Relaxed surfaces of NaSeCs (P4/nmm)

Miller indices refer to the conventional cell with roughly a = 5.0 Å, c = 8.1 Å. A slab's termination, or an adsorbate's site, needn't be the most stable one. Unless it was free, the lattice is the bulk crystal's, which may come from another functional.

A (101) slab (8 Cs, 8 Na and 8 Se atoms), relaxed in r2SCAN+rVV10:
24
Lattice="4.9411 0 0 0 9.4559 0 0 0 32.3844" pbc="T T F"
Cs 3.706 0.48 8.319
Na 3.706 6.054 8.89
Se 1.235 7.574 9.482
Se 3.706 3.492 10.138
Na 1.235 4.822 10.755
Cs 1.235 1.208 11.612
Cs 3.706 7.301 12.364
Na 3.706 3.635 13.023
Se 1.235 4.989 13.811
Se 3.706 0.986 14.328
Na 1.235 2.362 15.137
Cs 1.235 8.095 15.782
Cs 3.706 4.782 16.602
Na 3.706 1.059 17.248
Se 1.235 2.434 18.056
Se 3.706 7.887 18.573
Na 1.235 9.242 19.362
Cs 1.235 5.575 20.02
Cs 3.706 2.213 20.773
Na 3.706 8.055 21.63
Se 1.235 9.384 22.246
Se 3.706 5.302 22.902
Na 1.235 6.822 23.494
Cs 1.235 2.94 24.066

A (001) slab (4 Cs, 4 Na and 4 Se atoms), relaxed in r2SCAN+rVV10:
12
Lattice="4.9411 0 0 0 4.9411 0 0 0 30.0942" pbc="T T F"
Cs 3.706 3.706 8.211
Se 1.235 1.235 9.431
Na 3.706 1.235 11.017
Na 1.235 3.706 11.017
Se 3.706 3.706 12.59
Cs 1.235 1.235 13.842
Cs 3.706 3.706 16.253
Se 1.235 1.235 17.504
Na 3.706 1.235 19.078
Na 1.235 3.706 19.078
Se 3.706 3.706 20.664
Cs 1.235 1.235 21.883

A (111) slab (10 Cs, 10 Na and 10 Se atoms), relaxed in r2SCAN+rVV10:
30
Lattice="6.9877 0 0 3.4939 8.7868 0 0 0 31.1554" pbc="T T F"
Cs 3.494 2.062 8.357
Se 6.988 0.965 8.515
Na 5.027 7.575 9.303
Na 8.948 7.575 9.303
Cs 6.988 4.198 9.662
Se 3.494 5.285 10.139
Se 6.988 8.116 11.299
Cs 6.988 0.605 12.054
Na 5.224 6.027 12.376
Na 8.751 6.027 12.376
Cs 3.494 2.712 12.756
Se 6.988 3.926 13.366
Se 3.494 6.78 14.639
Cs 6.988 7.878 15.059
Na 5.222 4.619 15.578
Na 8.753 4.619 15.578
Cs 6.988 1.36 16.097
Se 3.494 2.458 16.516
Se 6.988 5.312 17.79
Cs 3.494 6.526 18.399
Na 1.764 3.211 18.779
Na 5.224 3.211 18.779
Cs 6.988 8.633 19.102
Se 6.988 1.122 19.856
Se 3.494 3.953 21.016
Cs 6.988 5.04 21.493
Na 1.96 1.663 21.853
Na 5.027 1.663 21.853
Se 6.988 8.274 22.64
Cs 3.494 7.176 22.799

A (221) slab (12 Cs, 12 Na and 12 Se atoms), relaxed in r2SCAN+rVV10:
36
Lattice="6.9877 0 0 3.4939 16.4988 0 0 0 26.6239" pbc="T T F"
Cs 3.578 10.392 8.485
Na 5.34 15.773 8.505
Se 7.03 9.316 8.789
Cs 7.187 12.739 9.267
Se 3.638 13.894 9.543
Na 1.55 7.32 9.983
Na 5.475 7.327 9.977
Se 3.362 0.581 10.374
Cs 6.799 1.645 10.449
Cs 3.442 4.032 11.093
Se 6.979 5.225 11.239
Na 8.729 15.085 11.525
Na 5.245 15.05 11.685
Se 3.507 8.213 11.842
Cs 6.996 9.653 12.328
Cs 3.54 11.888 12.566
Se 7.055 13.136 12.965
Na 1.717 6.409 13.316
Na 5.271 6.391 13.308
Se 3.427 16.162 13.659
Cs 3.447 0.911 14.058
Cs 6.98 3.147 14.296
Se 3.481 4.587 14.782
Na 5.236 14.248 14.939
Na 8.74 14.213 15.098
Se 6.996 7.574 15.385
Cs 3.546 8.767 15.531
Cs 7.176 11.154 16.175
Se 3.625 12.218 16.25
Na 1.513 5.472 16.646
Na 5.438 5.48 16.641
Se 6.844 15.404 17.081
Cs 6.788 0.06 17.357
Se 6.945 3.483 17.835
Cs 3.41 2.408 18.139
Na 5.142 13.525 18.119

A (223) slab (14 Cs, 14 Na and 14 Se atoms), relaxed in r2SCAN+rVV10:
42
Lattice="6.9877 0 0 3.4939 19.2319 0 0 0 26.3792" pbc="T T F"
Cs 3.494 1.636 8.514
Se 6.988 0.57 8.57
Cs 6.988 14.124 8.8
Na 5.009 17.509 8.956
Na 8.967 17.509 8.956
Se 3.494 15.15 9.44
Se 3.494 9.109 9.997
Cs 6.988 10.067 10.191
Cs 6.988 3.51 10.265
Na 1.981 6.829 10.409
Na 5.007 6.829 10.409
Se 3.494 4.449 10.855
Se 6.988 17.633 10.966
Cs 3.494 12.194 11.546
Na 5.219 15.459 11.761
Na 8.757 15.459 11.761
Cs 3.494 18.789 12.021
Se 6.988 13.16 12.257
Se 6.988 7.05 12.433
Cs 3.494 1.433 12.874
Na 1.783 4.855 13.19
Na 5.205 4.855 13.19
Cs 3.494 8.278 13.505
Se 6.988 2.661 13.946
Se 3.494 15.783 14.122
Cs 6.988 10.154 14.358
Na 5.263 13.483 14.618
Na 8.713 13.483 14.618
Cs 6.988 16.748 14.833
Se 3.494 11.31 15.413
Se 3.494 5.262 15.524
Na 1.981 2.882 15.97
Na 5.007 2.882 15.97
Cs 6.988 6.2 16.115
Cs 3.494 18.876 16.188
Se 3.494 0.602 16.382
Se 6.988 13.793 16.939
Na 5.473 11.434 17.423
Na 8.502 11.434 17.423
Cs 3.494 14.819 17.58
Se 6.988 9.141 17.809
Cs 3.494 8.075 17.865

A (100) slab (6 Cs, 6 Na and 6 Se atoms), relaxed in r2SCAN+rVV10:
18
Lattice="4.9411 0 0 0 8.0623 0 0 0 28.7327" pbc="T T F"
Cs 1.235 2.614 8.123
Na 3.706 7.302 8.251
Se 1.235 6.07 8.445
Se 3.706 1.355 10.467
Na 1.235 7.849 10.66
Cs 3.706 4.995 10.87
Cs 1.235 2.732 13.043
Na 3.706 7.999 13.09
Se 1.235 6.439 13.256
Se 3.706 1.623 15.477
Na 1.235 0.063 15.643
Cs 3.706 5.33 15.69
Cs 1.235 3.067 17.863
Na 3.706 0.213 18.072
Se 1.235 6.707 18.265
Se 3.706 1.992 20.288
Na 1.235 0.76 20.482
Cs 3.706 5.448 20.609

A (211) slab (10 Cs, 10 Na and 10 Se atoms), relaxed in r2SCAN+rVV10 with the first 12 atoms held:
30
Lattice="9.4559 0 0 -4.2922 9.7676 0 0 0 27.2678" pbc="T T F"
Cs 5.637 7.643 11.717
Na 1.936 7.1 12.036
Se 0.699 1.505 12.452
Se -0.699 5.993 12.684
Na 7.52 0.399 13.101
Cs -0.473 9.623 13.42
Cs 3.055 4.009 13.848
Na -0.645 3.466 14.167
Se 3.28 7.639 14.583
Se 6.176 2.359 14.816
Na 0.645 6.532 15.232
Cs 6.401 5.989 15.551
Se -3.255 8.78 8.503
Na 3.74 7.493 8.779
Cs -0.29 7.148 9.054
Cs 3.248 1.596 9.159
Na 8.868 0.696 9.943
Se 3.193 5.13 10.305
Se 1.93 9.621 10.53
Na 0.828 4.053 11.243
Cs 6.266 3.506 11.307
Cs 0.608 0.358 15.961
Na 1.754 9.58 16.024
Se 0.652 4.011 16.738
Se -0.611 8.502 16.963
Na 7.462 3.169 17.325
Cs 3.626 2.269 18.108
Cs 2.872 6.484 18.213
Na -1.158 6.139 18.489
Se 5.837 4.852 18.765
